Relaxed structures from a DFT study of these cases:
- an inhibitor layer of butanethiol (bound by BuSH + OH* → C4H9S* + H2O) on amorphous MoO3 with 4.1 OH per nm² (a model of molybdenum's native oxide)
- a full inhibitor layer of butanethiol (bound by BuSH + OH* → C4H9S* + H2O) on amorphous MoO3 with 4.1 OH per nm² (a model of molybdenum's native oxide)

They can include metastable forms and reference structures, such as a clean host or a free molecule. Learned potentials proposed many of the starting structures, and made any amorphous part.

A slab (C4H14Mo24O74S), relaxed in r2SCAN+rVV10 with the first 43 atoms held:
117
Lattice="13 0 0 -6.5 11.2583 0 0 0 32.5" pbc="T T F"
O -2.151 4.494 6
O -0.95 9.185 7.229
O 8.567 1.091 7.396
Mo -2.117 4.834 7.626
O -1.539 6.527 7.747
O 6.435 5.624 7.984
O 9.152 5.327 8.115
O -0.499 4.087 8.322
O 10.257 3.019 8.43
O 5.813 8.746 8.506
O 2.169 2.164 8.592
O 3.189 4.625 8.637
Mo -1.074 8.255 8.609
O 0.763 7.199 8.722
Mo 8.963 1.84 8.828
O 2.924 8.847 8.979
O 7.749 3.328 9.081
Mo 7.602 5.463 9.164
O -2.623 8.65 9.317
O 4.824 2.537 9.488
Mo 2.947 3.269 9.6
O 0.022 9.267 9.84
O 9.829 0.616 9.915
O -0.38 1.605 9.937
O 7.693 7.056 9.885
Mo 1.635 8.255 9.87
Mo -0.291 3.282 9.985
O -5.095 9.765 10.029
O 7.378 1.193 10.089
Mo 6.277 8.704 10.109
O -2.503 11.09 10.23
Mo 6.331 2.698 10.397
O 1.331 3.843 10.587
O 6.424 4.612 10.554
O -1.199 6.78 10.633
O 5.244 7.024 10.683
O 5.21 9.742 10.908
Mo -3.538 9.984 10.949
O 9.081 5.018 10.977
O -1.529 3.874 11.064
O 2.178 7.141 11.236
O 3.85 4.557 11.278
O 2.118 9.838 11.312
O 3.041 2.048 11.447
Mo 9.019 0.251 11.618
O 9.068 2.453 11.708
Mo 4.911 5.758 11.886
O -2.725 8.581 11.953
O 5.974 2.442 12.055
Mo 9.673 4.038 12.278
Mo -1.511 7.242 12.256
O -4.088 10.897 12.347
O 7.144 8.3 12.41
O 10.325 0.204 12.65
O 7.532 0.5 12.848
O 0.16 7.732 12.78
O -2.149 5.768 12.943
O 0.842 2.045 12.978
Mo 2.741 1.682 13.129
O 6.117 5.111 13.106
O 3.914 6.662 13.071
Mo 1.941 7.038 13.212
O 11.114 3.126 13.482
O 4.569 0.716 13.603
O 8.622 4.397 13.625
O 1.473 5.536 13.806
O 3.327 3.062 13.889
Mo 6.278 1.147 13.987
Mo 7.06 8.38 14.146
Mo -0.522 2.258 14.213
O -1.925 8.115 14.39
O 2.189 8.125 14.513
O 6.568 2.839 14.63
O 5.634 9.257 14.678
O 2.138 0.704 14.829
O 11.932 0.722 14.847
Mo 6.728 4.724 14.91
O 7.135 6.701 14.86
O -4.536 9.117 14.887
H 2.794 9.484 15.008
H -2.269 10.751 15.074
O 6.563 0.211 15.349
O 3.249 10.338 15.275
O 0.086 3.19 15.502
H -0.763 4.654 15.832
O 5.318 4.913 15.773
H 8.544 6.829 15.909
O -2.531 10.387 15.943
O -1.512 5.281 15.967
Mo -2.441 8.357 16.024
O 8.005 4.628 16.218
Mo 4.783 10.468 16.243
O -3.553 6.77 16.291
O 10.18 2.899 16.369
Mo -4.473 11.154 16.447
O -6.199 10.752 16.632
Mo 9.923 4.569 16.682
H 10.591 1.479 17.025
O -1.108 8.069 16.976
H 7.245 7.937 17.289
O 4.731 9.137 17.253
O 10.813 0.566 17.368
O 2.337 1.119 17.54
S -3.876 9.28 17.993
H 6.445 5.844 18.265
C 7.599 8.311 18.253
O 9.999 4.718 18.352
H 6.852 9.014 18.618
H 8.716 6.606 18.957
C 7.827 7.176 19.234
C 6.615 6.246 19.27
H 5.718 6.82 19.524
H 7.692 4.515 20.003
H 8.017 7.589 20.229
H 5.944 4.432 20.252
C 6.805 5.101 20.255
H 6.934 5.476 21.272

A slab (C8H22Mo24O73S2), relaxed in r2SCAN+rVV10 with the first 43 atoms held:
129
Lattice="13 0 0 -6.5 11.2583 0 0 0 32.5" pbc="T T F"
O -2.151 4.494 6
O -0.95 9.185 7.229
O 8.567 1.091 7.396
Mo -2.117 4.834 7.626
O -1.539 6.527 7.747
O 6.435 5.624 7.984
O 9.152 5.327 8.115
O -0.499 4.087 8.322
O 10.257 3.019 8.43
O 5.813 8.746 8.506
O 2.169 2.164 8.592
O 3.189 4.625 8.637
Mo -1.074 8.255 8.609
O 0.763 7.199 8.722
Mo 8.963 1.84 8.828
O 2.924 8.847 8.979
O 7.749 3.328 9.081
Mo 7.602 5.463 9.164
O -2.623 8.65 9.317
O 4.824 2.537 9.488
Mo 2.947 3.269 9.6
O 0.022 9.267 9.84
O 9.829 0.616 9.915
O -0.38 1.605 9.937
O 7.693 7.056 9.885
Mo 1.635 8.255 9.87
Mo -0.291 3.282 9.985
O -5.095 9.765 10.029
O 7.378 1.193 10.089
Mo 6.277 8.704 10.109
O -2.503 11.09 10.23
Mo 6.331 2.698 10.397
O 1.331 3.843 10.587
O 6.424 4.612 10.554
O -1.199 6.78 10.633
O 5.244 7.024 10.683
O 5.21 9.742 10.908
Mo -3.538 9.984 10.949
O 9.081 5.018 10.977
O -1.529 3.874 11.064
O 2.178 7.141 11.236
O 3.85 4.557 11.278
O 2.118 9.838 11.312
O 3.028 2.048 11.459
Mo 9.031 0.245 11.631
O 9.078 2.453 11.718
Mo 4.905 5.765 11.888
O -2.713 8.587 11.97
O 5.965 2.443 12.054
Mo 9.676 4.047 12.279
Mo -1.51 7.225 12.258
O 7.164 8.289 12.367
O -4.08 10.893 12.358
O 10.314 0.181 12.698
O 7.535 0.511 12.841
O 0.141 7.743 12.771
O -2.114 5.72 12.933
O 0.83 1.973 13.029
Mo 2.757 1.678 13.139
O 6.146 5.125 13.073
O 3.934 6.664 13.088
Mo 1.962 7.127 13.232
O 11.124 3.036 13.448
O 4.566 0.739 13.609
O 8.642 4.419 13.637
O 3.29 3.085 13.887
Mo 6.294 1.184 13.98
O 1.513 5.704 14.026
Mo 7.063 8.427 14.098
Mo -0.521 2.255 14.254
O -1.909 7.977 14.428
O 2.247 8.343 14.366
O 6.589 2.87 14.6
O 5.686 9.407 14.56
O -4.5 9.133 14.81
O 2.173 0.746 14.917
Mo 6.712 4.774 14.893
O 7.059 6.752 14.852
H -2.208 10.683 14.896
O 12.008 0.741 15.068
O 6.588 0.266 15.349
O 0.103 3.332 15.407
O 5.267 4.89 15.715
H -0.801 4.823 15.763
O -2.41 10.34 15.79
O 3.346 10.355 15.865
O -1.549 5.41 16
H 8.452 6.9 16.012
H 3.856 7.22 15.996
Mo -2.453 8.339 16.019
O 10.17 2.999 16.164
O 7.955 4.674 16.215
Mo 4.936 10.516 16.315
O -3.648 6.832 16.393
Mo -4.281 11.08 16.452
Mo 9.89 4.6 16.65
O -5.987 10.733 16.806
O -1.154 8.077 17.029
C 3.885 7.373 17.076
H 2.213 8.724 17.065
H 1.824 7.052 17.37
S 5.316 8.48 17.414
O -3.761 9.31 17.402
H 4.193 6.433 17.54
O 2.687 0.935 17.616
H 0.265 2.279 17.556
C 2.548 7.841 17.614
H -4.497 8.805 17.767
H 2.02 4.028 17.904
S 10.849 0.6 18.088
O 9.977 4.587 18.334
H -0.943 3.153 18.481
C -0.134 2.422 18.561
H 0.802 5.008 18.726
C 1.566 4.24 18.875
H 0.043 0.305 19.049
C 12.299 1.101 19.066
C 2.537 8.111 19.111
H 0.784 9.383 19.097
H 3.249 8.917 19.331
H 0.434 7.693 19.428
C 0.957 2.976 19.471
H 2.337 4.654 19.528
H 1.735 2.222 19.612
H 2.901 7.227 19.646
C 1.153 8.494 19.613
H 11.911 1.206 20.083
H 0.533 3.192 20.458
H 1.16 8.703 20.684

A slab (C20H46Mo24O70S5), relaxed in r2SCAN+rVV10 with the first 43 atoms held:
165
Lattice="13 0 0 -6.5 11.2583 0 0 0 32.5" pbc="T T F"
O -2.151 4.494 6
O -0.95 9.185 7.229
O 8.567 1.091 7.396
Mo -2.117 4.834 7.626
O -1.539 6.527 7.747
O 6.435 5.624 7.984
O 9.152 5.327 8.115
O -0.499 4.087 8.322
O 10.257 3.019 8.43
O 5.813 8.746 8.506
O 2.169 2.164 8.592
O 3.189 4.625 8.637
Mo -1.074 8.255 8.609
O 0.763 7.199 8.722
Mo 8.963 1.84 8.828
O 2.924 8.847 8.979
O 7.749 3.328 9.081
Mo 7.602 5.463 9.164
O -2.623 8.65 9.317
O 4.824 2.537 9.488
Mo 2.947 3.269 9.6
O 0.022 9.267 9.84
O 9.829 0.616 9.915
O -0.38 1.605 9.937
O 7.693 7.056 9.885
Mo 1.635 8.255 9.87
Mo -0.291 3.282 9.985
O -5.095 9.765 10.029
O 7.378 1.193 10.089
Mo 6.277 8.704 10.109
O -2.503 11.09 10.23
Mo 6.331 2.698 10.397
O 1.331 3.843 10.587
O 6.424 4.612 10.554
O -1.199 6.78 10.633
O 5.244 7.024 10.683
O 5.21 9.742 10.908
Mo -3.538 9.984 10.949
O 9.081 5.018 10.977
O -1.529 3.874 11.064
O 2.178 7.141 11.236
O 3.85 4.557 11.278
O 2.118 9.838 11.312
O 3.024 2.062 11.46
Mo 9.016 0.251 11.628
O 9.078 2.454 11.74
Mo 4.893 5.769 11.89
O -2.709 8.592 11.951
O 5.992 2.451 12.059
Mo 9.666 4.058 12.297
Mo -1.508 7.237 12.257
O -4.103 10.887 12.35
O 7.294 8.284 12.367
O 10.311 0.193 12.681
O 0.152 7.747 12.753
O 7.527 0.49 12.887
O 0.777 1.927 12.925
O -2.138 5.749 12.949
Mo 2.705 1.66 13.125
O 6.124 5.098 13.054
O 3.929 6.674 13.093
Mo 1.963 7.135 13.23
O 4.55 0.832 13.507
O 11.106 3.123 13.53
O 8.593 4.419 13.626
O 3.155 3.068 13.929
Mo 6.242 1.185 13.961
O 1.503 5.713 14.015
Mo 7.154 8.404 14.09
Mo -0.508 2.243 14.201
O -1.877 8.075 14.369
O 2.228 8.36 14.367
O 5.716 9.387 14.48
O 6.62 2.839 14.613
O 6.977 6.759 14.795
O 2.142 0.644 14.87
Mo 6.703 4.787 14.881
O -4.428 9.069 14.881
O 11.972 0.735 14.997
O 6.359 0.238 15.378
O 0.23 3.19 15.381
O 3.171 10.811 15.538
O 5.239 4.837 15.675
H -1.661 10.816 15.867
Mo -2.307 8.276 16.03
Mo 4.729 10.391 15.963
O -2.449 10.297 16.148
O 7.872 4.79 16.268
O -3.178 6.626 16.316
H 3.217 5.853 16.381
Mo -4.449 11.005 16.433
O 6.855 10.537 16.628
S 4.367 8.197 16.665
H 2 8.382 16.702
H 7.42 2.359 16.806
S 9.781 2.689 16.776
H 1.575 5.474 16.785
O -0.877 8.062 16.888
H 8.335 0.876 17.05
S -1.077 4.995 17.187
Mo 9.611 4.963 17.224
C 2.56 5.638 17.228
H 2.991 3.506 17.276
C 8.236 1.914 17.377
H 7.812 7.074 17.443
C 2.737 8.182 17.485
O 2.313 0.922 17.61
H 6.808 8.474 17.734
H -0.866 2.728 17.791
C 3.071 4.383 17.92
H 0.646 3.622 17.965
S -3.894 9.016 17.959
C 7.668 7.925 18.11
S 4.32 11.178 18.128
C -0.419 3.646 18.196
H 4.124 4.503 18.194
C 2.517 6.843 18.17
H 2.723 9.024 18.187
H 5.896 1.411 18.642
H 1.544 6.895 18.675
H 2.519 4.176 18.843
O 9.166 5.002 18.841
H 6.986 0.068 18.915
C 7.96 1.988 18.866
H 6.57 5.589 18.939
H 3.268 6.721 18.958
H 5.302 9.227 18.994
H 6.41 10.597 19.148
C 6.771 1.098 19.222
H 7.755 3.019 19.166
H 5.406 6.872 19.152
C 5.374 10.281 19.294
H 8.846 1.664 19.424
C 7.438 7.459 19.54
C 6.31 6.433 19.587
C -0.673 3.752 19.687
H -1.75 3.701 19.884
H 8.353 7.02 19.944
H -0.243 1.672 19.98
H -0.331 4.724 20.057
H 7.194 8.318 20.175
H 1.125 2.716 20.262
C 0.047 2.629 20.428
H 2.785 10.283 20.35
C 6.446 1.14 20.709
H 3.578 8.769 20.744
C 4.895 10.468 20.727
H 5.592 0.504 20.947
H 11.363 0.274 20.979
H 6.206 2.158 21.027
H 5.206 5.211 21.001
C 6.023 5.935 20.995
C 3.538 9.833 21.007
H 7.296 0.799 21.305
H 6.905 5.452 21.424
H 5.649 10.02 21.385
H 5.743 6.76 21.656
C -0.257 2.626 21.918
H -1.33 2.519 22.1
H 0.253 1.809 22.43
H 0.06 3.562 22.384
C 3.113 9.996 22.459
H 2.135 9.548 22.642
H 3.051 11.053 22.73
H 3.83 9.524 23.134
